Relaxed crystal structures

La2ONBr (I-4m2), relaxed in HSE06:
{"group": "I-4m2", "cell": {"a": 4.153, "c": 13.529}, "sites": [["La", "4e", 0, 0, 0.3313], ["Br", "2a", 0, 0, 0], ["N", "2c", 0, 0.5, 0.25], ["O", "2d", 0, 0.5, 0.75]]}

Cs2LaTh5O11N (Pm), relaxed in HSE06:
{"group": "Pm", "cell": {"a": 6.729, "b": 3.883, "c": 13.277, "beta": 89.95}, "sites": [["Th", "1a", 0.25, 0, 0.999], ["Th", "1b", 0.7496, 0.5, 0.9951], ["Cs", "1a", 0.2518, 0, 0.4979], ["Cs", "1b", 0.751, 0.5, 0.497], ["La", "1a", 0.5809, 0, 0.24], ["Th", "1b", 0.0835, 0.5, 0.2419], ["O", "1a", 0.5826, 0, 0.057], ["O", "1b", 0.0836, 0.5, 0.0617], ["O", "1a", 0.2421, 0, 0.1806], ["O", "1b", 0.7569, 0.5, 0.1853], ["O", "1a", 0.9359, 0, 0.3308], ["O", "1b", 0.3916, 0.5, 0.3295], ["Th", "1b", 0.4222, 0.5, 0.7565], ["Th", "1a", 0.9117, 0, 0.7582], ["O", "1b", 0.4096, 0.5, 0.9343], ["O", "1a", 0.923, 0, 0.9358], ["N", "1b", 0.7479, 0.5, 0.8118], ["O", "1a", 0.2526, 0, 0.8117], ["O", "1b", 0.0897, 0.5, 0.6689], ["O", "1a", 0.5787, 0, 0.6673]]}

K2LaTh5O11N (P-3m1), relaxed in HSE06:
{"group": "P-3m1", "cell": {"a": 7.714, "c": 12.752}, "sites": [["Th", "1a", 0, 0, 0], ["Th", "3e", 0.5, 0, 0], ["K", "1b", 0, 0, 0.5], ["K", "3f", 0.5, 0, 0.5], ["La", "2d", "2/3", "1/3", 0.2545], ["Th", "6i", 0.169, 0.831, 0.2567], ["O", "2d", "2/3", "1/3", 0.063], ["O", "6i", 0.1664, 0.8336, 0.0665], ["O", "2c", 0, 0, 0.1919], ["O", "6i", 0.4984, 0.5016, 0.1922], ["N", "2d", "1/3", "2/3", 0.3414], ["O", "6i", 0.8412, 0.1588, 0.3449]]}

Cs2LaTh5O11N (P-3m1), relaxed in HSE06:
{"group": "P-3m1", "cell": {"a": 7.743, "c": 13.412}, "sites": [["Th", "1a", 0, 0, 0], ["Th", "3e", 0.5, 0, 0], ["Cs", "1b", 0, 0, 0.5], ["Cs", "3f", 0.5, 0, 0.5], ["La", "2d", "2/3", "1/3", 0.241], ["Th", "6i", 0.1691, 0.8309, 0.2431], ["O", "2d", "2/3", "1/3", 0.0595], ["O", "6i", 0.1664, 0.8336, 0.063], ["O", "2c", 0, 0, 0.1818], ["O", "6i", 0.4985, 0.5015, 0.182], ["N", "2d", "1/3", "2/3", 0.3226], ["O", "6i", 0.8412, 0.1588, 0.3267]]}

K2LaTh5O11N (Pm), relaxed in HSE06:
{"group": "Pm", "cell": {"a": 6.702, "b": 3.867, "c": 12.606, "beta": 89.97}, "sites": [["Th", "1a", 0.25, 0, 0.999], ["Th", "1b", 0.7496, 0.5, 0.9946], ["K", "1a", 0.2502, 0, 0.4978], ["K", "1b", 0.7506, 0.5, 0.4973], ["La", "1a", 0.5812, 0, 0.2538], ["Th", "1b", 0.0835, 0.5, 0.2558], ["O", "1a", 0.5826, 0, 0.0602], ["O", "1b", 0.0836, 0.5, 0.0652], ["O", "1a", 0.2419, 0, 0.191], ["O", "1b", 0.7572, 0.5, 0.1955], ["O", "1a", 0.9345, 0, 0.3495], ["O", "1b", 0.393, 0.5, 0.3482], ["Th", "1b", 0.4218, 0.5, 0.7423], ["Th", "1a", 0.9119, 0, 0.7442], ["O", "1b", 0.4095, 0.5, 0.9303], ["O", "1a", 0.923, 0, 0.9317], ["N", "1b", 0.7477, 0.5, 0.8008], ["O", "1a", 0.2525, 0, 0.8007], ["O", "1b", 0.0897, 0.5, 0.6499], ["O", "1a", 0.5782, 0, 0.6474]]}

K2LaTh5O11N (P21/m), relaxed in HSE06:
{"group": "P2_1/m", "cell": {"a": 6.703, "b": 3.868, "c": 25.196, "beta": 90.07}, "sites": [["K", "2e", 0.2477, 0.25, -0.0001], ["K", "2e", 0.2519, 0.25, 0.5002], ["Th", "2e", 0.2508, 0.25, 0.2503], ["Th", "2e", 0.7504, 0.75, 0.2481], ["La", "2e", 0.583, 0.25, 0.3777], ["Th", "2e", 0.085, 0.75, 0.3787], ["Th", "2e", 0.4216, 0.75, 0.1218], ["Th", "2e", 0.9117, 0.25, 0.1229], ["O", "2e", 0.5839, 0.25, 0.2807], ["O", "2e", 0.0843, 0.75, 0.2832], ["O", "2e", 0.2447, 0.25, 0.346], ["O", "2e", 0.7575, 0.75, 0.3485], ["O", "2e", 0.9384, 0.25, 0.4247], ["O", "2e", 0.393, 0.75, 0.4255], ["O", "2e", 0.4105, 0.75, 0.2158], ["O", "2e", 0.9233, 0.25, 0.2165], ["N", "2e", 0.749, 0.75, 0.1508], ["O", "2e", 0.2514, 0.25, 0.1511], ["O", "2e", 0.092, 0.75, 0.0746], ["O", "2e", 0.5754, 0.25, 0.0748]]}

KLaHf2O6 (P21/m), relaxed in HSE06:
{"group": "P2_1/m", "cell": {"a": 6.315, "b": 3.608, "c": 12.115, "beta": 89.84}, "sites": [["Hf", "2e", 0.2548, 0.25, 0.9997], ["K", "2e", 0.2237, 0.25, 0.4931], ["La", "2e", 0.577, 0.25, 0.255], ["Hf", "2e", 0.0819, 0.75, 0.2361], ["O", "2e", 0.5629, 0.25, 0.0635], ["O", "2e", 0.1042, 0.75, 0.0534], ["O", "2e", 0.2138, 0.25, 0.1816], ["O", "2e", 0.7765, 0.75, 0.1783], ["O", "2e", 0.9325, 0.25, 0.3404], ["O", "2e", 0.36, 0.75, 0.3394]]}

K2LaTh5O11N (Cm), relaxed in HSE06:
{"group": "Cm", "cell": {"a": 6.606, "b": 11.456, "c": 9.798, "beta": 102.8}, "sites": [["K", "4b", 0.5, 0.3343, 0.5], ["La", "2a", 0.7279, 0, 0.1726], ["Th", "4b", 0.7281, 0.3339, 0.1708], ["Th", "2a", 0.2763, 0, 0.8282], ["Th", "4b", 0.2849, 0.3377, 0.8285], ["O", "2a", 0.3603, 0, 0.0849], ["O", "4b", 0.368, 0.332, 0.0822], ["O", "2a", 0.639, 0, 0.913], ["O", "4b", 0.647, 0.3326, 0.9193], ["O", "2a", 0.1036, 0, 0.2816], ["O", "4b", 0.0952, 0.3184, 0.2839], ["N", "2a", 0.9229, 0, 0.7231], ["O", "4b", 0.9074, 0.3266, 0.7209]]}
